Relaxed structures: I4/m Ga2Te5(100) on P-3m1 CaMg2Sb2(0001)

2 cells of Ga2Te5(100) on 6 of CaMg2Sb2(0001), with [010] along [1-100]; the film is strained by +1.7% and +0.5% in the plane and −0.4% along its normal. The learned potential PET-MAD placed the film on the substrate, for up to three pairs of terminations. DFT then relaxed up to 6 Å on each side of the interface, with the rest of the substrate held and the rest of the film rigid, and the same atoms of each slab alone.

The strained slab of I4/m Ga2Te5(100) alone (24 Ga and 60 Te atoms), relaxed in r2SCAN+rVV10:
84
Lattice="0 8.0572 0 -13.9554 0 0 0 0 35.84" pbc="T T F"
Te -12.766 2.825 6.508
Te -5.788 2.825 6.508
Te -9.277 0.006 6.586
Te -2.299 0.006 6.586
Ga -11.071 1.474 7.907
Ga -7.483 1.474 7.907
Ga -4.093 1.474 7.907
Ga -0.506 1.474 7.907
Te -9.276 5.53 8.18
Te -2.298 5.53 8.18
Te -12.766 7.976 9.285
Te -5.788 7.976 9.285
Te -9.277 2.704 9.478
Te -2.3 2.704 9.478
Te -12.769 4.007 10.46
Te -5.792 4.007 10.46
Te -9.277 6.878 10.592
Te -2.299 6.878 10.592
Te -12.767 1.31 11.935
Te -5.79 1.31 11.935
Ga -11.023 5.338 11.932
Ga -7.535 5.337 11.938
Ga -4.045 5.338 11.932
Ga -0.558 5.337 11.938
Te -9.281 3.855 13.283
Te -2.303 3.855 13.283
Te -12.767 6.704 13.402
Te -5.789 6.704 13.402
Te -9.28 8.001 14.459
Te -2.303 8.001 14.459
Te -12.766 2.791 14.579
Te -5.788 2.791 14.579
Ga -11.024 1.308 15.93
Ga -7.534 1.31 15.923
Ga -4.046 1.308 15.93
Ga -0.556 1.31 15.923
Te -9.278 5.338 15.926
Te -2.301 5.338 15.926
Te -12.77 7.883 17.274
Te -5.792 7.883 17.274
Te -9.278 2.675 17.393
Te -2.3 2.675 17.393
Te -12.769 3.972 18.45
Te -5.791 3.972 18.45
Te -9.277 6.82 18.57
Te -2.3 6.82 18.57
Te -12.767 1.31 19.917
Te -5.79 1.31 19.917
Ga -11.023 5.338 19.914
Ga -7.535 5.337 19.921
Ga -4.045 5.338 19.914
Ga -0.558 5.337 19.921
Te -9.281 3.855 21.265
Te -2.303 3.855 21.265
Te -12.767 6.704 21.384
Te -5.789 6.704 21.384
Te -9.28 8.001 22.442
Te -2.303 8.001 22.442
Te -12.766 2.791 22.561
Te -5.788 2.791 22.561
Ga -11.024 1.308 23.912
Ga -7.534 1.31 23.905
Ga -4.046 1.308 23.912
Ga -0.556 1.31 23.905
Te -9.278 5.338 23.908
Te -2.301 5.338 23.908
Te -12.771 7.812 25.239
Te -5.793 7.812 25.239
Te -9.278 2.639 25.379
Te -2.3 2.639 25.379
Te -12.769 3.928 26.359
Te -5.791 3.928 26.359
Te -9.279 6.723 26.555
Te -2.301 6.723 26.555
Te -12.764 1.107 27.66
Te -5.787 1.107 27.66
Ga -10.977 5.161 27.922
Ga -7.582 5.161 27.925
Ga -3.999 5.161 27.922
Ga -0.605 5.161 27.925
Te -12.769 6.622 29.238
Te -5.792 6.622 29.238
Te -9.281 3.83 29.337
Te -2.303 3.83 29.337
